Relaxed structures: Pnnm FeAs2(010) on R-3c Al2O3(01-12)

5 cells of FeAs2(010) on 3 of Al2O3(01-12), with [100] along [01-1-1]; the film is strained by −0.5% and −2.4% in the plane and +0.7% along its normal. The learned potential PET-MAD placed the film on the substrate, for up to three pairs of terminations. DFT then relaxed up to 6 Å on each side of the interface, with the rest of the substrate held and the rest of the film rigid, and the same atoms of each slab alone.

The interface (60 Al, 80 As, 40 Fe and 90 O atoms), relaxed in r2SCAN+rVV10:
270
Lattice="0 5.1145 0 -14.2472 0 0 0 0 56" pbc="T T F"
O -11.106 1.017 7.543
O -6.357 1.017 7.543
O -1.608 1.017 7.543
O -10.264 3.575 7.545
O -5.515 3.575 7.545
O -0.766 3.575 7.545
Al -9.633 0.123 7.952
Al -4.884 0.123 7.952
Al -0.135 0.123 7.952
Al -11.737 2.68 7.952
Al -6.988 2.68 7.952
Al -2.239 2.68 7.952
O -13.317 1.597 8.458
O -8.568 1.597 8.458
O -3.819 1.597 8.458
O -12.803 4.154 8.458
O -8.053 4.154 8.458
O -3.304 4.154 8.458
Al -11.89 0.474 9.233
Al -7.141 0.474 9.233
Al -2.392 0.474 9.233
Al -14.229 3.032 9.234
Al -9.48 3.032 9.234
Al -4.731 3.032 9.234
O -11.137 2.291 9.683
O -6.388 2.291 9.683
O -1.639 2.291 9.683
O -10.233 4.849 9.683
O -5.484 4.849 9.683
O -0.735 4.849 9.683
O -12.609 0.562 10.959
O -7.86 0.562 10.959
O -3.111 0.562 10.959
O -13.511 3.118 10.96
O -8.762 3.118 10.96
O -4.013 3.118 10.96
Al -11.872 2.348 11.345
Al -7.122 2.348 11.345
Al -2.373 2.348 11.345
Al -9.499 4.905 11.346
Al -4.75 4.905 11.346
Al -0.001 4.905 11.346
O -10.418 1.233 12.053
O -5.669 1.233 12.053
O -0.92 1.233 12.053
O -10.953 3.791 12.053
O -6.203 3.791 12.053
O -1.454 3.791 12.053
Al -11.873 0.119 12.761
Al -7.124 0.119 12.761
Al -2.374 0.119 12.761
Al -9.498 2.676 12.761
Al -4.749 2.676 12.761
Al 0 2.676 12.761
O -12.6 1.909 13.116
O -7.851 1.909 13.116
O -3.102 1.909 13.116
O -13.52 4.466 13.116
O -8.771 4.466 13.116
O -4.022 4.466 13.116
O -11.145 0.206 14.462
O -6.396 0.206 14.462
O -1.647 0.206 14.462
O -10.225 2.763 14.462
O -5.476 2.763 14.462
O -0.727 2.763 14.462
Al -11.873 1.996 14.817
Al -7.124 1.996 14.817
Al -2.374 1.996 14.817
Al -9.498 4.553 14.817
Al -4.749 4.553 14.817
Al 0 4.553 14.817
O -13.327 0.881 15.525
O -8.578 0.881 15.525
O -3.829 0.881 15.525
O -12.793 3.438 15.525
O -8.044 3.438 15.525
O -3.295 3.438 15.525
Al -9.498 2.323 16.233
Al -4.749 2.323 16.233
Al 0 2.323 16.233
Al -11.873 4.881 16.233
Al -7.124 4.881 16.233
Al -2.374 4.881 16.233
O -11.145 1.556 16.588
O -6.396 1.556 16.588
O -1.647 1.556 16.588
O -10.225 4.114 16.588
O -5.476 4.114 16.588
O -0.727 4.114 16.588
O -13.52 2.411 17.934
O -8.771 2.411 17.934
O -4.022 2.411 17.934
O -12.6 4.968 17.934
O -7.851 4.968 17.934
O -3.102 4.968 17.934
Al -11.873 1.643 18.289
Al -7.124 1.643 18.289
Al -2.374 1.643 18.289
Al -9.498 4.201 18.289
Al -4.749 4.201 18.289
Al 0 4.201 18.289
O -10.419 0.526 18.987
O -5.67 0.526 18.98
O -0.917 0.528 18.982
O -10.953 3.082 18.987
O -6.204 3.082 18.979
O -1.451 3.081 18.983
Al -14.242 1.966 19.703
Al -9.502 1.967 19.706
Al -4.75 1.964 19.687
Al -11.873 4.524 19.695
Al -7.129 4.52 19.682
Al -2.373 4.521 19.679
O -12.601 1.199 20.095
O -7.856 1.197 20.082
O -3.105 1.2 20.073
O -13.511 3.753 20.09
O -8.765 3.752 20.086
O -4.015 3.755 20.069
O -6.389 4.566 21.339
O -1.637 4.573 21.337
O -10.215 2.022 21.39
O -5.478 2.022 21.36
O -0.718 2.023 21.381
O -11.143 4.567 21.36
Al -11.874 1.287 21.817
Al -7.133 1.28 21.791
Al -2.375 1.286 21.778
Al -14.238 3.825 21.81
Al -9.49 3.819 21.81
Al -4.741 3.825 21.777
O -3.83 0.146 22.531
O -3.309 2.718 22.531
O -13.322 0.148 22.594
O -8.558 0.14 22.565
O -12.813 2.712 22.6
O -8.046 2.712 22.578
Al -2.283 4.197 23.039
Al -4.835 1.626 23.11
Al -11.76 4.187 23.078
Al -7 4.185 23.053
Al -9.576 1.62 23.19
Al -0.129 1.622 23.178
O -11.096 0.727 23.475
O -6.346 0.73 23.451
O -1.655 0.739 23.451
O -10.276 3.313 23.518
O -5.511 3.31 23.495
O -0.808 3.325 23.503
As -3.374 1.809 25.847
As -11.897 1.843 25.923
As -9.002 1.804 25.89
As -0.373 1.786 25.927
As -6.16 1.818 26.004
Fe -10.443 3.384 26.9
Fe -7.572 3.384 26.937
Fe -4.745 3.41 26.948
Fe -1.881 3.357 26.859
Fe -13.269 3.414 26.973
As -11.851 5.105 27.618
As -9.01 5.101 27.577
As -3.301 5.103 27.57
As -0.464 5.09 27.605
As -6.167 5.084 27.655
As -13.278 2.533 29.018
As -10.43 2.528 28.978
As -7.581 2.525 29.001
As -4.727 2.53 29.005
As -1.884 2.521 28.959
Fe -11.848 0.884 29.811
Fe -9.007 0.886 29.791
Fe -6.154 0.878 29.822
Fe -3.3 0.885 29.791
Fe -0.463 0.883 29.798
As -1.881 4.349 30.618
As -13.279 4.362 30.647
As -10.427 4.352 30.629
As -7.583 4.357 30.64
As -4.725 4.357 30.642
As -11.853 1.785 31.966
As -9.003 1.785 31.966
As -6.154 1.785 31.966
As -3.304 1.785 31.966
As -0.455 1.785 31.966
Fe -13.277 3.437 32.799
Fe -10.428 3.437 32.799
Fe -7.579 3.437 32.799
Fe -4.729 3.437 32.799
Fe -1.88 3.437 32.799
As -11.853 5.089 33.631
As -9.004 5.089 33.631
As -6.154 5.089 33.631
As -3.305 5.089 33.631
As -0.455 5.089 33.631
As -13.278 2.531 34.964
As -10.428 2.531 34.964
As -7.579 2.531 34.964
As -4.729 2.531 34.964
As -1.88 2.531 34.964
Fe -11.853 0.879 35.796
Fe -9.004 0.879 35.796
Fe -6.154 0.879 35.796
Fe -3.305 0.879 35.796
Fe -0.455 0.879 35.796
As -13.278 4.341 36.629
As -10.428 4.341 36.629
As -7.579 4.341 36.629
As -4.729 4.341 36.629
As -1.88 4.341 36.629
As -11.853 1.785 37.961
As -9.003 1.785 37.961
As -6.154 1.785 37.961
As -3.304 1.785 37.961
As -0.455 1.785 37.961
Fe -13.277 3.437 38.794
Fe -10.428 3.437 38.794
Fe -7.579 3.437 38.794
Fe -4.729 3.437 38.794
Fe -1.88 3.437 38.794
As -11.853 5.089 39.626
As -9.004 5.089 39.626
As -6.154 5.089 39.626
As -3.305 5.089 39.626
As -0.455 5.089 39.626
As -13.278 2.531 40.959
As -10.428 2.531 40.959
As -7.579 2.531 40.959
As -4.729 2.531 40.959
As -1.88 2.531 40.959
Fe -11.853 0.879 41.792
Fe -9.004 0.879 41.792
Fe -6.154 0.879 41.792
Fe -3.305 0.879 41.792
Fe -0.455 0.879 41.792
As -13.278 4.341 42.624
As -10.428 4.341 42.624
As -7.579 4.341 42.624
As -4.729 4.341 42.624
As -1.88 4.341 42.624
As -11.851 1.799 43.934
As -9.002 1.799 43.934
As -6.152 1.799 43.934
As -3.303 1.799 43.934
As -0.453 1.799 43.934
Fe -13.275 3.431 44.765
Fe -10.426 3.431 44.765
Fe -7.576 3.431 44.765
Fe -4.727 3.431 44.765
Fe -1.877 3.431 44.765
As -11.851 5.08 45.571
As -9.002 5.08 45.571
As -6.153 5.08 45.571
As -3.303 5.08 45.571
As -0.454 5.08 45.571
As -13.274 2.505 46.944
As -10.424 2.505 46.944
As -7.575 2.505 46.944
As -4.725 2.505 46.944
As -1.876 2.505 46.944
Fe -11.854 0.81 47.648
Fe -9.005 0.81 47.648
Fe -6.155 0.81 47.648
Fe -3.306 0.81 47.648
Fe -0.456 0.81 47.648
As -13.274 4.334 48.656
As -10.425 4.334 48.656
As -7.575 4.334 48.656
As -4.726 4.334 48.656
As -1.877 4.334 48.656

The strained slab of Pnnm FeAs2(010) alone (80 As and 40 Fe atoms), relaxed in r2SCAN+rVV10:
120
Lattice="0 5.1145 0 -14.2472 0 0 0 0 35.84" pbc="T T F"
As -11.83 1.735 6.508
As -8.981 1.735 6.508
As -6.131 1.735 6.508
As -3.282 1.735 6.508
As -0.433 1.735 6.508
Fe -13.255 3.322 7.545
Fe -10.405 3.322 7.545
Fe -7.556 3.322 7.545
Fe -4.706 3.322 7.545
Fe -1.857 3.322 7.545
As -11.83 5.038 8.23
As -8.981 5.038 8.23
As -6.131 5.038 8.23
As -3.282 5.038 8.23
As -0.432 5.038 8.23
As -13.255 2.468 9.618
As -10.406 2.468 9.618
As -7.556 2.468 9.618
As -4.707 2.468 9.618
As -1.857 2.468 9.618
Fe -11.83 0.824 10.429
Fe -8.981 0.824 10.429
Fe -6.131 0.824 10.429
Fe -3.282 0.824 10.429
Fe -0.433 0.824 10.429
As -13.255 4.297 11.26
As -10.406 4.297 11.26
As -7.556 4.297 11.26
As -4.707 4.297 11.26
As -1.857 4.297 11.26
As -11.83 1.727 12.591
As -8.981 1.727 12.591
As -6.131 1.727 12.591
As -3.282 1.727 12.591
As -0.433 1.727 12.591
Fe -13.255 3.38 13.424
Fe -10.406 3.38 13.424
Fe -7.556 3.38 13.424
Fe -4.707 3.38 13.424
Fe -1.857 3.38 13.424
As -11.831 5.032 14.256
As -8.981 5.032 14.256
As -6.132 5.032 14.256
As -3.282 5.032 14.256
As -0.433 5.032 14.256
As -13.255 2.474 15.589
As -10.406 2.474 15.589
As -7.556 2.474 15.589
As -4.707 2.474 15.589
As -1.858 2.474 15.589
Fe -11.831 0.822 16.422
Fe -8.981 0.822 16.422
Fe -6.132 0.822 16.422
Fe -3.282 0.822 16.422
Fe -0.433 0.822 16.422
As -13.255 4.284 17.254
As -10.406 4.284 17.254
As -7.556 4.284 17.254
As -4.707 4.284 17.254
As -1.858 4.284 17.254
As -11.83 1.727 18.587
As -8.981 1.727 18.587
As -6.131 1.727 18.587
As -3.282 1.727 18.587
As -0.433 1.727 18.587
Fe -13.255 3.38 19.42
Fe -10.406 3.38 19.42
Fe -7.556 3.38 19.42
Fe -4.707 3.38 19.42
Fe -1.857 3.38 19.42
As -11.831 5.032 20.252
As -8.981 5.032 20.252
As -6.132 5.032 20.252
As -3.282 5.032 20.252
As -0.433 5.032 20.252
As -13.255 2.474 21.584
As -10.406 2.474 21.584
As -7.556 2.474 21.584
As -4.707 2.474 21.584
As -1.858 2.474 21.584
Fe -11.831 0.822 22.417
Fe -8.981 0.822 22.417
Fe -6.132 0.822 22.417
Fe -3.282 0.822 22.417
Fe -0.433 0.822 22.417
As -13.255 4.284 23.249
As -10.406 4.284 23.249
As -7.556 4.284 23.249
As -4.707 4.284 23.249
As -1.858 4.284 23.249
As -11.828 1.742 24.56
As -8.979 1.742 24.56
As -6.13 1.742 24.56
As -3.28 1.742 24.56
As -0.431 1.742 24.56
Fe -13.252 3.374 25.39
Fe -10.403 3.374 25.39
Fe -7.554 3.374 25.39
Fe -4.704 3.374 25.39
Fe -1.855 3.374 25.39
As -11.829 5.023 26.197
As -8.979 5.023 26.197
As -6.13 5.023 26.197
As -3.281 5.023 26.197
As -0.431 5.023 26.197
As -13.251 2.447 27.569
As -10.402 2.447 27.569
As -7.552 2.447 27.569
As -4.703 2.447 27.569
As -1.853 2.447 27.569
Fe -11.831 0.752 28.273
Fe -8.982 0.752 28.273
Fe -6.133 0.752 28.273
Fe -3.283 0.752 28.273
Fe -0.434 0.752 28.273
As -13.252 4.276 29.281
As -10.402 4.276 29.281
As -7.553 4.276 29.281
As -4.704 4.276 29.281
As -1.854 4.276 29.281
